Relaxed structures: HfTi2B4

In HfTi2B4, every B atom was replaced by C, P or Ga. Each began in the structure of HfTi2B4, and the atoms and the lattice relaxed within its symmetry.

HfTi2B4 (Immm), relaxed in PBEsol (our DFT code):
{"group": "Immm", "cell": {"a": 3.076, "b": 3.335, "c": 13.838}, "sites": [["B", "4i", 0, 0, 0.4324], ["B", "4j", 0, 0.5, 0.1356], ["Hf", "2a", 0, 0, 0], ["Ti", "4j", 0, 0.5, 0.3133]]}

HfTi2B4 (Immm), relaxed in SCAN+rVV10 (VASP):
{"group": "Immm", "cell": {"a": 3.078, "b": 3.354, "c": 13.878}, "sites": [["B", "4i", 0, 0, 0.4327], ["B", "4j", 0, 0.5, 0.1349], ["Hf", "2a", 0, 0, 0], ["Ti", "4j", 0, 0.5, 0.3138]]}

HfTi2B4 (Immm), relaxed in HSE06 (our DFT code):
{"group": "Immm", "cell": {"a": 3.083, "b": 3.35, "c": 13.87}, "sites": [["B", "4i", 0, 0, 0.4322], ["B", "4j", 0, 0.5, 0.1359], ["Hf", "2a", 0, 0, 0], ["Ti", "4j", 0, 0.5, 0.3132]]}

HfTi2C4 (Immm), unstable to distortion according to a learned potential, relaxed in r2SCAN (our DFT code):
{"group": "Immm", "cell": {"a": 2.734, "b": 3.218, "c": 15.081}, "sites": [["C", "4i", 0, 0, 0.4087], ["C", "4j", 0, 0.5, 0.1501], ["Hf", "2a", 0, 0, 0], ["Ti", "4j", 0, 0.5, 0.3094]]}

HfTi2C4 (Immm), unstable to distortion according to a learned potential, relaxed in SCAN+rVV10 (VASP):
{"group": "Immm", "cell": {"a": 2.722, "b": 3.215, "c": 14.995}, "sites": [["C", "4i", 0, 0, 0.4094], ["C", "4j", 0, 0.5, 0.1502], ["Hf", "2a", 0, 0, 0], ["Ti", "4j", 0, 0.5, 0.3098]]}

HfTi2P4 (Immm), relaxed in r2SCAN (our DFT code):
{"group": "Immm", "cell": {"a": 3.393, "b": 3.41, "c": 18.843}, "sites": [["Hf", "2a", 0, 0, 0], ["P", "4i", 0, 0, 0.4379], ["P", "4j", 0, 0.5, 0.2024], ["Ti", "4j", 0, 0.5, 0.3411]]}

HfTi2P4 (Immm), relaxed in SCAN+rVV10 (VASP):
{"group": "Immm", "cell": {"a": 3.366, "b": 3.396, "c": 18.836}, "sites": [["Hf", "2a", 0, 0, 0], ["P", "4i", 0, 0, 0.4371], ["P", "4j", 0, 0.5, 0.203], ["Ti", "4j", 0, 0.5, 0.3409]]}

HfTi2Ga4 (Immm), relaxed in SCAN+rVV10 (VASP):
{"group": "Immm", "cell": {"a": 3.16, "b": 4.071, "c": 17.511}, "sites": [["Ga", "4i", 0, 0, 0.43], ["Ga", "4j", 0, 0.5, 0.3479], ["Hf", "2a", 0, 0, 0], ["Ti", "4j", 0, 0.5, 0.1984]]}

HfTi2Ga4 (Immm), relaxed in HSE06 (our DFT code):
{"group": "Immm", "cell": {"a": 3.118, "b": 4.162, "c": 17.728}, "sites": [["Ga", "4i", 0, 0, 0.4293], ["Ga", "4j", 0, 0.5, 0.3474], ["Hf", "2a", 0, 0, 0], ["Ti", "4j", 0, 0.5, 0.1997]]}

HfTi2C4 (Immm), held on the lattice of HfTi2B4, relaxed in PBEsol (our DFT code):
{"group": "Immm", "cell": {"a": 3.076, "b": 3.335, "c": 13.838}, "sites": [["C", "4i", 0, 0, 0.4102], ["C", "4j", 0, 0.5, 0.1529], ["Hf", "2a", 0, 0, 0], ["Ti", "4j", 0, 0.5, 0.3147]]}

HfTi2C4 (Immm), held on the lattice of HfTi2B4, relaxed in r2SCAN (our DFT code):
{"group": "Immm", "cell": {"a": 3.088, "b": 3.362, "c": 13.913}, "sites": [["C", "4i", 0, 0, 0.4095], ["C", "4j", 0, 0.5, 0.1555], ["Hf", "2a", 0, 0, 0], ["Ti", "4j", 0, 0.5, 0.3153]]}

HfTi2C4 (Immm), held on the lattice of HfTi2B4, relaxed in SCAN+rVV10 (VASP):
{"group": "Immm", "cell": {"a": 3.078, "b": 3.354, "c": 13.878}, "sites": [["C", "4i", 0, 0, 0.411], ["C", "4j", 0, 0.5, 0.1559], ["Hf", "2a", 0, 0, 0], ["Ti", "4j", 0, 0.5, 0.3157]]}
